Relaxed structures from a DFT study of N on Si's site at the extrinsic stacking fault on (111) in Si (Fd-3m)

They can include metastable forms, forms that only their symmetry keeps from distorting, and reference structures, such as a clean host or a free molecule. Many lattices were held, and may come from another functional. Learned potentials proposed many of the starting structures, and made any amorphous part.

A periodic cell with the fault and a point defect at one site (1 N and 239 Si atoms, charge +1), relaxed in r2SCAN:
240
Lattice="11.54 -6.6626 0 0 13.3252 0 0 0 31.4439" pbc="T T T"
Si 5.769 -3.331 2.341
Si 9.615 -3.329 2.342
Si 0 0 2.34
Si 3.849 0 2.342
Si 7.694 0 2.343
Si 1.925 3.333 2.342
Si 5.771 3.332 2.341
Si 9.616 3.329 2.342
Si 0 6.661 2.341
Si 3.847 6.662 2.343
Si 7.691 6.662 2.342
Si 1.925 9.992 2.342
Si 7.692 -4.441 3.126
Si 1.925 -1.111 3.124
Si 5.772 -1.111 3.133
Si 9.617 -1.109 3.133
Si 0 2.222 3.124
Si 3.849 2.222 3.126
Si 7.692 2.22 3.133
Si 1.924 5.554 3.133
Si 5.769 5.551 3.133
Si 9.616 5.552 3.124
Si 0 8.881 3.126
Si 3.849 8.882 3.132
Si 7.691 -4.44 5.484
Si 1.925 -1.111 5.482
Si 5.773 -1.113 5.494
Si 9.617 -1.107 5.494
Si 0 2.222 5.482
Si 3.85 2.222 5.484
Si 7.69 2.219 5.494
Si 5.767 5.55 5.494
Si 1.923 5.556 5.494
Si 9.616 5.552 5.482
Si 0 8.881 5.484
Si 3.85 8.882 5.494
Si 9.614 -5.55 6.261
Si 3.846 -2.22 6.275
Si 7.699 -2.223 6.283
Si 1.927 1.112 6.261
Si 5.766 1.107 6.283
Si 9.617 1.116 6.283
Si 0 4.441 6.275
Si 3.842 4.439 6.283
Si 7.695 4.442 6.275
Si 1.924 7.779 6.283
Si 5.775 7.77 6.283
Si 0 11.101 6.261
Si 9.612 -5.549 8.616
Si 3.845 -2.219 8.634
Si 7.703 -2.225 8.645
Si 1.928 1.113 8.616
Si 5.762 1.105 8.645
Si 9.616 1.121 8.645
Si 0 4.44 8.634
Si 3.837 4.438 8.645
Si 7.696 4.443 8.634
Si 1.925 7.784 8.645
Si 5.779 7.767 8.645
Si 0 11.099 8.616
Si 5.771 -3.331 9.414
Si 9.63 -3.342 9.435
Si 0 0 9.362
Si 3.831 -0.005 9.435
Si 7.694 0 9.422
Si 1.91 3.32 9.435
Si 5.77 3.331 9.414
Si 9.62 3.349 9.435
Si 0.001 6.663 9.414
Si 3.847 6.663 9.422
Si 7.71 6.657 9.435
Si 1.921 10.011 9.435
Si 0 0 11.702
Si 9.629 -3.354 11.802
Si 5.762 -3.327 11.764
Si 3.82 0.001 11.802
Si 7.694 0 11.776
Si 1.911 3.308 11.802
Si 5.778 3.336 11.764
Si 9.63 3.354 11.802
Si 0 6.654 11.764
Si 3.847 6.663 11.776
Si 7.72 6.663 11.802
Si 1.91 10.017 11.801
Si 7.683 -4.435 12.56
Si 1.862 -1.075 12.621
Si 5.757 -1.107 12.554
Si 9.621 -1.123 12.554
Si 0 2.15 12.621
Si 3.857 2.227 12.559
Si 7.703 2.231 12.554
Si 1.92 5.54 12.554
Si 5.783 5.556 12.554
Si 9.679 5.588 12.621
Si 0 8.872 12.559
Si 3.838 8.893 12.554
Si 7.676 -4.431 14.927
Si 9.638 -1.171 14.919
Si 5.707 -1.098 14.919
Si 3.865 2.231 14.927
Si 7.736 2.269 14.919
Si 1.902 5.491 14.919
Si 5.833 5.564 14.919
Si 0 8.863 14.927
Si 3.805 8.932 14.919
Si 1.655 -0.956 15.028
Si 0 1.91 15.029
Si 9.886 5.707 15.028
Si 9.643 -3.43 15.724
Si 5.75 -3.32 15.718
Si 3.748 0.026 15.724
Si 7.693 0 15.706
Si 1.897 3.232 15.724
Si 5.79 3.342 15.718
Si 9.689 3.403 15.724
Si 0 6.64 15.718
Si 3.847 6.662 15.706
Si 7.792 6.689 15.724
Si 1.851 10.066 15.724
N -0.001 13.324 15.708
Si 0 0 17.729
Si 5.763 -3.326 18.061
Si 9.611 -3.329 18.059
Si 3.853 0.004 18.059
Si 7.694 0 18.054
Si 1.93 3.334 18.059
Si 5.778 3.336 18.061
Si 9.618 3.325 18.059
Si 0.001 6.654 18.06
Si 3.847 6.663 18.054
Si 7.689 6.667 18.059
Si 1.923 9.988 18.059
Si 9.652 -5.573 18.744
Si 1.889 1.09 18.743
Si 0 11.145 18.744
Si 3.841 -2.217 18.843
Si 7.686 -2.22 18.844
Si 5.775 1.116 18.844
Si 9.62 1.103 18.844
Si 0 4.435 18.843
Si 3.854 4.443 18.844
Si 7.699 4.445 18.843
Si 1.921 7.766 18.844
Si 5.765 7.779 18.844
Si 9.65 -5.571 21.154
Si 3.849 -2.222 21.213
Si 7.696 -2.222 21.214
Si 1.89 1.091 21.154
Si 5.768 1.109 21.214
Si 9.617 1.113 21.214
Si 0 4.444 21.213
Si 3.845 4.44 21.214
Si 7.692 4.441 21.213
Si 1.923 7.776 21.214
Si 5.772 7.772 21.214
Si 0 11.143 21.154
Si 5.772 -3.332 22.002
Si 9.621 -3.348 21.975
Si 0 0 22.004
Si 3.83 0.005 21.975
Si 7.694 0 22.003
Si 1.92 3.314 21.975
Si 5.769 3.33 22.002
Si 9.63 3.343 21.975
Si 0 6.665 22.002
Si 3.847 6.663 22.003
Si 7.71 6.668 21.975
Si 1.911 10.006 21.975
Si 9.617 -3.343 24.338
Si 3.837 0.005 24.338
Si 1.924 3.32 24.338
Si 9.627 3.336 24.338
Si 7.703 6.668 24.338
Si 1.914 9.999 24.338
Si 5.769 -3.331 24.354
Si 0 0 24.36
Si 7.693 0 24.355
Si 5.771 3.332 24.355
Si 0 6.661 24.354
Si 3.847 6.662 24.355
Si 7.694 -4.442 25.137
Si 1.924 -1.111 25.137
Si 5.764 -1.106 25.13
Si 9.617 -1.119 25.13
Si 0 2.221 25.137
Si 3.847 2.221 25.137
Si 7.701 2.224 25.129
Si 1.924 5.544 25.13
Si 5.777 5.556 25.129
Si 9.617 5.552 25.137
Si 0 8.884 25.137
Si 3.84 8.887 25.13
Si 7.694 -4.442 27.495
Si 1.923 -1.111 27.496
Si 5.766 -1.108 27.49
Si 9.617 -1.115 27.49
Si 0 2.221 27.496
Si 3.847 2.221 27.495
Si 7.698 2.223 27.49
Si 1.924 5.547 27.49
Si 5.774 5.554 27.49
Si 9.617 5.552 27.496
Si 0 8.883 27.495
Si 3.843 8.885 27.49
Si 9.617 -5.552 28.282
Si 3.846 -2.221 28.281
Si 7.691 -2.22 28.278
Si 1.924 1.111 28.282
Si 5.773 1.112 28.277
Si 9.617 1.107 28.278
Si 0 4.441 28.281
Si 3.85 4.443 28.277
Si 7.694 4.442 28.281
Si 1.923 7.77 28.278
Si 5.768 7.775 28.278
Si 0 11.104 28.282
Si 9.616 -5.552 30.641
Si 3.846 -2.221 30.64
Si 7.692 -2.22 30.638
Si 1.924 1.111 30.641
Si 5.772 1.111 30.638
Si 9.617 1.108 30.638
Si 0 4.441 30.64
Si 3.849 4.443 30.638
Si 7.694 4.442 30.64
Si 1.924 7.771 30.638
Si 5.769 7.774 30.638
Si 0 11.104 30.641
Si 5.769 -3.331 31.426
Si 9.616 -3.33 31.426
Si 0.001 0 31.426
Si 3.849 0 31.426
Si 7.694 0 31.427
Si 1.925 3.333 31.426
Si 5.771 3.332 31.426
Si 9.616 3.329 31.426
Si 0 6.661 31.426
Si 3.847 6.663 31.427
Si 7.692 6.663 31.426
Si 1.924 9.992 31.426

A periodic cell with the fault and a point defect at one site (1 N and 239 Si atoms, charge +1), relaxed in r2SCAN:
240
Lattice="11.54 -6.6626 0 0 13.3252 0 0 0 31.4439" pbc="T T T"
Si 5.77 -3.33 2.344
Si 9.619 -3.333 2.345
Si 3.847 0 2.345
Si 1.923 3.331 2.345
Si 5.77 3.331 2.345
Si 9.615 3.33 2.345
Si 0.002 6.661 2.345
Si 7.691 6.661 2.345
Si 1.923 9.996 2.345
Si 7.697 -0.003 2.351
Si 3.847 6.667 2.351
Si 11.536 6.66 2.351
Si 7.693 -4.442 3.126
Si 1.924 -1.109 3.134
Si 5.77 -1.109 3.134
Si 9.624 -1.115 3.138
Si 0.002 2.22 3.134
Si 3.847 2.221 3.129
Si 7.692 2.22 3.134
Si 9.61 5.548 3.139
Si 1.925 5.551 3.134
Si 5.769 5.551 3.134
Si 0 8.883 3.126
Si 3.847 8.891 3.138
Si 7.694 -4.442 5.482
Si 1.923 -1.107 5.493
Si 5.771 -1.107 5.493
Si 9.629 -1.117 5.5
Si 0.003 2.219 5.493
Si 3.847 2.221 5.487
Si 7.691 2.219 5.494
Si 9.605 5.545 5.501
Si 1.927 5.551 5.493
Si 5.768 5.551 5.494
Si 0 8.883 5.482
Si 3.847 8.897 5.5
Si 3.847 -2.203 6.298
Si 7.696 -2.222 6.269
Si 1.928 1.113 6.281
Si 5.766 1.113 6.281
Si 9.62 1.109 6.269
Si 0.016 4.433 6.298
Si 3.847 4.437 6.281
Si 7.678 4.433 6.299
Si 11.538 4.44 6.269
Si 1.924 7.776 6.269
Si 5.771 7.776 6.269
Si 9.615 7.772 6.269
Si 7.698 -2.223 8.623
Si 1.928 1.113 8.643
Si 5.767 1.113 8.643
Si 9.621 1.108 8.623
Si 3.847 4.438 8.643
Si 11.536 4.44 8.623
Si 1.924 7.778 8.623
Si 5.77 7.778 8.623
Si 9.613 7.77 8.623
Si 3.847 -2.192 8.668
Si 0.025 4.428 8.668
Si 7.669 4.428 8.669
Si 5.773 -3.326 9.412
Si 9.621 -3.335 9.412
Si 7.698 -0.002 9.401
Si 9.614 3.327 9.412
Si 0.006 6.662 9.412
Si 3.847 6.667 9.401
Si 7.689 6.662 9.412
Si 11.537 6.661 9.401
Si 1.922 9.999 9.412
Si 3.847 0.043 9.475
Si 1.961 3.31 9.475
Si 5.734 3.31 9.476
Si 7.697 -0.003 11.748
Si 3.847 6.668 11.748
Si 11.536 6.66 11.748
Si 5.772 -3.333 11.761
Si 9.615 -3.332 11.762
Si 9.619 3.331 11.762
Si -0.001 6.665 11.761
Si 7.694 6.665 11.762
Si 1.922 9.993 11.762
Si 3.847 0.035 11.868
Si 1.954 3.314 11.868
Si 5.74 3.314 11.869
Si 11.534 -4.453 12.546
Si 7.694 -4.441 12.548
Si 5.783 -1.111 12.546
Si 9.619 -1.111 12.544
Si 7.7 2.21 12.546
Si 1.93 5.563 12.546
Si 5.764 5.564 12.546
Si 9.615 5.551 12.544
Si 0.001 8.884 12.548
Si 3.847 8.886 12.544
Si 1.911 12.215 12.546
Si 3.847 2.221 12.883
Si 7.694 -4.442 14.914
Si 9.637 -1.122 14.913
Si 1.947 -1.007 14.905
Si 5.747 -1.007 14.905
Si 0.102 2.189 14.905
N 3.847 2.22 14.94
Si 7.592 2.189 14.905
Si 2.002 5.48 14.905
Si 5.692 5.48 14.905
Si 9.597 5.541 14.913
Si 0 8.883 14.914
Si 3.847 8.906 14.913
Si 3.847 0.309 15.603
Si 2.192 3.176 15.603
Si 5.501 3.175 15.603
Si 5.754 -3.27 15.702
Si 9.678 -3.348 15.702
Si 7.712 -0.011 15.711
Si 9.555 3.314 15.702
Si 0.045 6.617 15.702
Si 7.649 6.617 15.702
Si 3.847 6.683 15.711
Si 11.522 6.652 15.71
Si 1.94 10.055 15.702
Si 5.772 -3.317 18.045
Si 9.628 -3.34 18.045
Si 3.847 0.081 17.988
Si 1.994 3.291 17.988
Si 5.7 3.29 17.987
Si 9.606 3.322 18.044
Si 0.013 6.657 18.045
Si 7.681 6.657 18.044
Si 1.922 10.008 18.045
Si 0 -0.001 18.055
Si 7.694 0 18.056
Si 3.847 6.663 18.056
Si 3.847 -2.176 18.776
Si 7.704 -2.221 18.836
Si 9.621 1.101 18.836
Si 0.039 4.419 18.776
Si 7.655 4.419 18.776
Si 11.53 4.442 18.836
Si 1.929 7.781 18.836
Si 5.765 7.781 18.836
Si 9.612 7.764 18.836
Si 1.922 1.109 18.852
Si 5.771 1.11 18.852
Si 3.847 4.443 18.852
Si 3.847 -2.195 21.173
Si 7.701 -2.222 21.209
Si 1.924 1.11 21.223
Si 5.769 1.11 21.223
Si 9.621 1.105 21.209
Si 0.023 4.428 21.173
Si 3.847 4.44 21.223
Si 7.671 4.428 21.172
Si 11.533 4.44 21.209
Si 1.926 7.779 21.209
Si 5.768 7.779 21.209
Si 9.612 7.767 21.209
Si 5.764 -3.32 21.983
Si 9.63 -3.332 21.984
Si 3.847 0.003 22.007
Si 7.697 -0.002 22
Si 1.927 3.329 22.007
Si 5.768 3.329 22.007
Si 9.604 3.331 21.983
Si 0.007 6.651 21.983
Si 3.847 6.666 22
Si 7.687 6.651 21.983
Si 11.537 6.66 22
Si 1.93 10.005 21.984
Si 5.765 -3.327 24.343
Si 9.623 -3.33 24.344
Si 9.61 3.332 24.344
Si 0.002 6.656 24.343
Si 7.691 6.656 24.344
Si 1.928 9.998 24.344
Si 3.847 -0.001 24.362
Si 7.694 -0.001 24.356
Si 1.923 3.331 24.362
Si 5.77 3.331 24.362
Si 3.847 6.663 24.356
Si 11.539 6.661 24.356
Si 7.693 -4.442 25.121
Si 5.771 -1.111 25.142
Si 9.619 -1.112 25.138
Si -0.001 2.219 25.142
Si 3.847 2.22 25.146
Si 7.694 2.219 25.142
Si 1.924 5.553 25.142
Si 5.77 5.553 25.142
Si 9.615 5.55 25.137
Si 0 8.883 25.122
Si 3.847 8.885 25.137
Si 1.922 12.214 25.142
Si 7.693 -4.443 27.487
Si 5.771 -1.112 27.5
Si 9.618 -1.112 27.497
Si -0.001 2.219 27.5
Si 3.847 2.22 27.504
Si 7.694 2.219 27.5
Si 1.923 5.552 27.5
Si 5.77 5.552 27.5
Si 9.615 5.551 27.496
Si 0 8.883 27.487
Si 3.847 8.884 27.497
Si 1.922 12.214 27.5
Si 3.847 -2.221 28.285
Si 7.695 -2.223 28.282
Si 1.922 1.109 28.288
Si 5.772 1.109 28.288
Si 9.619 1.109 28.283
Si 0 4.441 28.285
Si 3.847 4.443 28.288
Si 7.693 4.441 28.285
Si 11.539 4.439 28.282
Si 1.922 7.774 28.282
Si 5.771 7.774 28.282
Si 9.615 7.772 28.282
Si 3.846 -2.221 30.643
Si 7.695 -2.223 30.643
Si 1.921 1.109 30.647
Si 5.772 1.109 30.647
Si 9.619 1.109 30.643
Si 0 4.441 30.643
Si 3.847 4.443 30.647
Si 7.693 4.441 30.643
Si 11.539 4.44 30.643
Si 1.923 7.774 30.643
Si 5.77 7.774 30.643
Si 9.615 7.772 30.643
Si 5.77 -3.33 31.43
Si 9.618 -3.333 31.43
Si 3.847 -0.001 31.43
Si 7.697 -0.002 31.433
Si 1.923 3.331 31.43
Si 5.77 3.331 31.43
Si 9.616 3.33 31.43
Si 0.002 6.661 31.43
Si 3.847 6.666 31.433
Si 7.692 6.661 31.43
Si 11.537 6.66 31.433
Si 1.923 9.995 31.43

A periodic cell with the fault and a point defect at one site (1 N and 239 Si atoms, charge +1), relaxed in r2SCAN:
240
Lattice="11.54 -6.6626 0 0 13.3252 0 0 0 31.4439" pbc="T T T"
Si 5.769 -3.331 2.346
Si 9.616 -3.332 2.346
Si 3.846 -0.002 2.345
Si 1.921 3.332 2.345
Si 5.77 3.332 2.345
Si 9.615 3.33 2.346
Si -0.001 6.662 2.345
Si 7.692 6.662 2.346
Si 1.922 9.994 2.346
Si 7.698 -0.004 2.357
Si 3.845 6.669 2.358
Si 11.533 6.659 2.358
Si 7.692 -4.442 3.13
Si 11.538 -4.442 3.134
Si 5.769 -1.112 3.134
Si 9.626 -1.117 3.146
Si 3.846 2.22 3.124
Si 7.693 2.221 3.134
Si 9.606 5.546 3.146
Si 1.921 5.552 3.134
Si 5.77 5.552 3.134
Si -0.001 8.883 3.129
Si 3.846 8.894 3.146
Si 1.922 12.213 3.134
Si 7.693 -4.442 5.486
Si 11.537 -4.444 5.492
Si 5.772 -1.112 5.492
Si 9.635 -1.122 5.512
Si 3.846 2.22 5.479
Si 7.695 2.218 5.492
Si 9.597 5.541 5.512
Si 1.923 5.554 5.492
Si 5.768 5.554 5.492
Si -0.001 8.883 5.486
Si 3.846 8.904 5.512
Si 1.92 12.214 5.492
Si 3.846 -2.191 6.313
Si 7.699 -2.224 6.276
Si 1.923 1.11 6.263
Si 5.769 1.11 6.263
Si 9.621 1.106 6.275
Si 0.025 4.426 6.313
Si 3.846 4.44 6.263
Si 7.666 4.426 6.313
Si 11.534 4.439 6.275
Si 1.924 7.779 6.276
Si 5.769 7.779 6.276
Si 9.611 7.768 6.276
Si 7.702 -2.223 8.63
Si 1.922 1.109 8.616
Si 5.771 1.109 8.616
Si 9.622 1.103 8.63
Si 3.847 4.442 8.615
Si 11.531 4.439 8.63
Si 1.927 7.78 8.63
Si 5.767 7.78 8.63
Si 9.611 7.765 8.63
Si 3.846 -2.178 8.69
Si 0.038 4.419 8.69
Si 7.656 4.419 8.69
Si 5.771 -3.319 9.419
Si 9.627 -3.34 9.419
Si 7.695 -0.001 9.405
Si 9.606 3.322 9.419
Si 0.013 6.656 9.419
Si 3.847 6.663 9.405
Si 7.681 6.656 9.419
Si 11.538 6.661 9.405
Si 1.922 10.006 9.419
Si 3.847 0.08 9.476
Si 1.994 3.29 9.477
Si 5.699 3.29 9.477
Si 5.753 -3.273 11.763
Si 9.677 -3.349 11.764
Si 7.711 -0.012 11.753
Si 9.556 3.314 11.764
Si 0.044 6.616 11.764
Si 7.649 6.616 11.764
Si 3.847 6.682 11.753
Si 11.522 6.651 11.753
Si 1.94 10.053 11.764
Si 3.847 0.307 11.864
Si 2.191 3.175 11.865
Si 5.501 3.174 11.864
N 3.847 2.219 12.532
Si 9.636 -1.123 12.554
Si 1.946 -1.009 12.56
Si 5.747 -1.01 12.56
Si 0.1 2.189 12.561
Si 7.593 2.188 12.561
Si 2.001 5.479 12.56
Si 5.693 5.478 12.56
Si 9.598 5.54 12.554
Si 0 8.882 12.552
Si 3.847 8.904 12.554
Si 7.693 8.882 12.552
Si 3.847 2.22 14.583
Si 11.534 -4.454 14.919
Si 7.694 -4.443 14.918
Si 5.783 -1.112 14.919
Si 9.619 -1.112 14.922
Si 7.701 2.209 14.919
Si 1.93 5.562 14.919
Si 5.764 5.562 14.919
Si 9.615 5.55 14.923
Si 0.001 8.883 14.918
Si 3.847 8.884 14.922
Si 1.911 12.214 14.919
Si 3.847 0.032 15.598
Si 1.953 3.313 15.598
Si 5.741 3.314 15.598
Si 9.615 -3.333 15.704
Si 7.697 -0.003 15.716
Si 9.619 3.329 15.704
Si 0 6.664 15.703
Si 3.847 6.666 15.716
Si 7.694 6.664 15.704
Si 11.536 6.659 15.717
Si 1.922 9.991 15.704
Si 5.772 9.991 15.704
Si 3.847 0.042 17.988
Si 1.961 3.309 17.988
Si 5.734 3.31 17.988
Si 5.773 -3.326 18.051
Si 9.621 -3.336 18.051
Si 7.697 -0.002 18.061
Si 9.614 3.326 18.052
Si 0.006 6.662 18.051
Si 3.847 6.666 18.061
Si 7.688 6.662 18.052
Si 11.537 6.66 18.061
Si 1.922 9.999 18.052
Si 3.847 -2.192 18.799
Si 7.699 -2.222 18.843
Si 1.927 1.112 18.824
Si 5.767 1.112 18.824
Si 9.621 1.106 18.843
Si 0.026 4.427 18.798
Si 3.847 4.437 18.824
Si 7.669 4.427 18.799
Si 11.536 4.44 18.843
Si 1.925 7.777 18.843
Si 5.769 7.777 18.843
Si 9.614 7.769 18.843
Si 3.847 -2.205 21.187
Si 7.697 -2.222 21.216
Si 1.928 1.113 21.204
Si 5.767 1.113 21.204
Si 9.62 1.108 21.215
Si 0.014 4.434 21.187
Si 3.847 4.438 21.204
Si 7.68 4.434 21.188
Si 11.537 4.441 21.216
Si 1.925 7.776 21.216
Si 5.77 7.776 21.215
Si 9.615 7.771 21.216
Si 5.766 -3.324 21.993
Si 9.626 -3.33 21.994
Si 0.003 0.001 21.998
Si 3.847 0.004 21.999
Si 7.692 0.002 21.998
Si 1.928 3.33 21.999
Si 5.767 3.329 21.999
Si 9.609 3.332 21.994
Si 0.004 6.655 21.993
Si 3.847 6.66 21.997
Si 7.691 6.655 21.994
Si 1.929 10.001 21.994
Si 5.767 -3.328 24.352
Si 9.621 -3.33 24.352
Si 0.002 0.001 24.355
Si 3.847 0.001 24.357
Si 7.692 0.001 24.355
Si 1.925 3.331 24.357
Si 5.769 3.331 24.356
Si 9.613 3.333 24.352
Si 0.001 6.659 24.351
Si 3.847 6.661 24.355
Si 7.693 6.658 24.352
Si 1.927 9.997 24.352
Si 7.694 -4.442 25.132
Si 1.924 -1.109 25.142
Si 5.77 -1.11 25.142
Si 9.616 -1.11 25.14
Si 0.001 2.221 25.142
Si 3.847 2.221 25.145
Si 7.693 2.221 25.142
Si 1.924 5.552 25.142
Si 5.77 5.552 25.142
Si 9.618 5.553 25.14
Si 0 8.884 25.132
Si 3.847 8.883 25.14
Si 7.693 -4.442 27.494
Si 1.923 -1.11 27.501
Si 5.77 -1.11 27.501
Si 9.616 -1.11 27.499
Si 0 2.221 27.501
Si 3.846 2.221 27.506
Si 7.693 2.221 27.501
Si 1.923 5.552 27.501
Si 5.77 5.552 27.501
Si 9.617 5.552 27.499
Si 0 8.883 27.494
Si 3.846 8.883 27.499
Si 9.616 -5.552 28.286
Si 3.846 -2.222 28.286
Si 7.693 -2.221 28.285
Si 1.922 1.11 28.29
Si 5.771 1.11 28.29
Si 9.617 1.111 28.285
Si -0.001 4.442 28.285
Si 3.847 4.443 28.29
Si 7.694 4.442 28.286
Si 1.923 7.773 28.286
Si 5.77 7.773 28.285
Si 0 11.104 28.286
Si 9.616 -5.553 30.645
Si 7.693 -2.222 30.645
Si 11.539 -2.221 30.644
Si 1.92 1.109 30.65
Si 5.772 1.109 30.65
Si 9.616 1.11 30.645
Si 3.846 4.444 30.65
Si 7.693 4.442 30.644
Si 1.922 7.773 30.645
Si 5.769 7.773 30.645
Si -0.001 11.104 30.646
Si 3.846 11.103 30.644
Si 5.769 -3.331 31.431
Si 9.616 -3.331 31.431
Si 3.846 -0.002 31.431
Si 7.696 -0.002 31.438
Si 1.922 3.332 31.431
Si 5.77 3.332 31.431
Si 9.616 3.331 31.431
Si -0.001 6.662 31.431
Si 3.846 6.667 31.438
Si 7.693 6.662 31.431
Si 11.536 6.66 31.439
Si 1.923 9.994 31.431
